Relaxed surfaces of SNd2Ni2 (R-3m)

Miller indices refer to the conventional cell with roughly a = 4.0 Å, c = 23.0 Å. A slab's termination, or an adsorbate's site, needn't be the most stable one. Unless it was free, the lattice is the bulk crystal's, which may come from another functional.

A (01-15) slab (12 Nd, 12 Ni and 6 S atoms), relaxed in RPBE:
30
Lattice="4.0505 0 0 0 19.3399 0 0 0 21.98" pbc="T T F"
Ni 2.025 9.618 7.941
Ni 0 19.288 7.941
S 0 4.229 8.099
S 2.025 13.899 8.099
Nd 2.025 2.082 8.177
Nd 0 11.752 8.177
Nd 2.025 6.447 8.473
Nd 0 16.117 8.473
Ni 0 8.686 8.638
Ni 2.025 18.356 8.638
Ni 0 7.363 10.57
Ni 2.025 17.033 10.57
Nd 2.025 9.577 10.761
Nd 0 19.246 10.761
S 2.025 2.121 10.99
S 0 11.791 10.99
Nd 0 4.335 11.219
Nd 2.025 14.005 11.219
Ni 2.025 6.548 11.41
Ni 0 16.218 11.41
Ni 2.025 5.226 13.342
Ni 0 14.896 13.342
Nd 0 7.465 13.507
Nd 2.025 17.134 13.507
Nd 2.025 2.159 13.803
Nd 0 11.829 13.803
S 0 0.012 13.881
S 2.025 9.682 13.881
Ni 0 4.293 14.039
Ni 2.025 13.963 14.039

A (01-15) slab with N added as an adsorbate (1 N, 24 Nd, 24 Ni and 12 S atoms, net moment 0.3 μB), relaxed in RPBE with the first 32 atoms held:
61
Lattice="8.1009 0 0 0 19.3399 0 0 0 21.98" pbc="T T F"
Ni 2.025 9.618 6.691
Ni 6.076 9.618 6.691
Ni 0 19.288 6.691
Ni 4.05 19.288 6.691
S 0 4.229 6.85
S 4.05 4.229 6.85
S 2.025 13.899 6.85
S 6.076 13.899 6.85
Nd 2.025 2.082 6.927
Nd 6.076 2.082 6.927
Nd 0 11.752 6.927
Nd 4.05 11.752 6.927
Nd 2.025 6.447 7.223
Nd 6.076 6.447 7.223
Nd 0 16.117 7.223
Nd 4.05 16.117 7.223
Ni 0 8.686 7.388
Ni 4.05 8.686 7.388
Ni 2.025 18.356 7.388
Ni 6.076 18.356 7.388
Ni 0 7.363 9.32
Ni 4.05 7.363 9.32
Ni 2.025 17.033 9.32
Ni 6.076 17.033 9.32
Nd 2.025 9.577 9.511
Nd 6.076 9.577 9.511
Nd 0 19.247 9.511
Nd 4.05 19.247 9.511
S 2.025 2.121 9.74
S 6.076 2.121 9.74
S 0 11.791 9.74
S 4.05 11.791 9.74
Nd 0.002 4.325 9.952
Nd 4.048 4.325 9.952
Nd 6.076 14.024 9.993
Ni 2.025 6.523 10.135
Ni 6.076 6.521 10.13
Nd 2.025 13.957 10.178
Ni 4.054 16.238 10.153
Ni 8.097 16.238 10.153
Ni 2.025 5.202 12.066
Ni 6.076 5.211 12.068
Ni 4.107 15.069 12.175
Ni 8.044 15.069 12.175
Nd 2.025 17.274 12.24
Nd 4.053 7.434 12.261
Nd 8.099 7.434 12.261
Nd 6.076 17.158 12.292
N 2.025 12.823 12.354
S 4.063 0.077 12.643
S 8.089 0.077 12.643
Nd 2.025 2.186 12.555
Nd 6.076 2.19 12.558
S 6.076 9.557 12.609
Nd 0.031 11.81 12.592
Nd 4.02 11.81 12.592
S 2.025 9.525 12.664
Ni -0.001 4.306 12.781
Ni 4.051 4.306 12.781
Ni 6.076 13.962 12.768
Ni 2.025 14.484 13.108

A (01-15) slab (24 Nd, 24 Ni and 12 S atoms, net moment 0.2 μB), relaxed in RPBE with the first 32 atoms held:
60
Lattice="8.1009 0 0 0 19.3399 0 0 0 21.98" pbc="T T F"
Ni 2.025 9.618 6.691
Ni 6.076 9.618 6.691
Ni 0 19.288 6.691
Ni 4.05 19.288 6.691
S 0 4.229 6.85
S 4.05 4.229 6.85
S 2.025 13.899 6.85
S 6.076 13.899 6.85
Nd 2.025 2.082 6.927
Nd 6.076 2.082 6.927
Nd 0 11.752 6.927
Nd 4.05 11.752 6.927
Nd 2.025 6.447 7.223
Nd 6.076 6.447 7.223
Nd 0 16.117 7.223
Nd 4.05 16.117 7.223
Ni 0 8.686 7.388
Ni 4.05 8.686 7.388
Ni 2.025 18.356 7.388
Ni 6.076 18.356 7.388
Ni 0 7.363 9.32
Ni 4.05 7.363 9.32
Ni 2.025 17.033 9.32
Ni 6.076 17.033 9.32
Nd 2.025 9.577 9.511
Nd 6.076 9.577 9.511
Nd 0 19.247 9.511
Nd 4.05 19.247 9.511
S 2.025 2.121 9.74
S 6.076 2.121 9.74
S 0 11.791 9.74
S 4.05 11.791 9.74
Nd 0 4.335 9.968
Nd 4.05 4.335 9.968
Nd 2.025 14.003 9.976
Nd 6.076 14.001 9.96
Ni 2.025 6.544 10.158
Ni 6.076 6.545 10.158
Ni 4.052 16.215 10.156
Ni 8.1 16.215 10.156
Ni 2.025 5.227 12.094
Ni 6.076 5.229 12.094
Ni 0 14.903 12.095
Ni 4.051 14.903 12.095
Nd 0.005 7.468 12.253
Nd 4.046 7.468 12.253
Nd 2.025 17.138 12.256
Nd 6.076 17.132 12.257
Nd 4.058 11.832 12.549
Nd 8.093 11.832 12.549
S 0 0.017 12.629
S 4.051 0.017 12.629
Nd 2.025 2.164 12.551
Nd 6.076 2.161 12.551
S 2.025 9.69 12.636
S 6.076 9.681 12.63
Ni -0.001 4.294 12.785
Ni 4.051 4.294 12.785
Ni 2.025 13.975 12.799
Ni 6.076 13.957 12.772
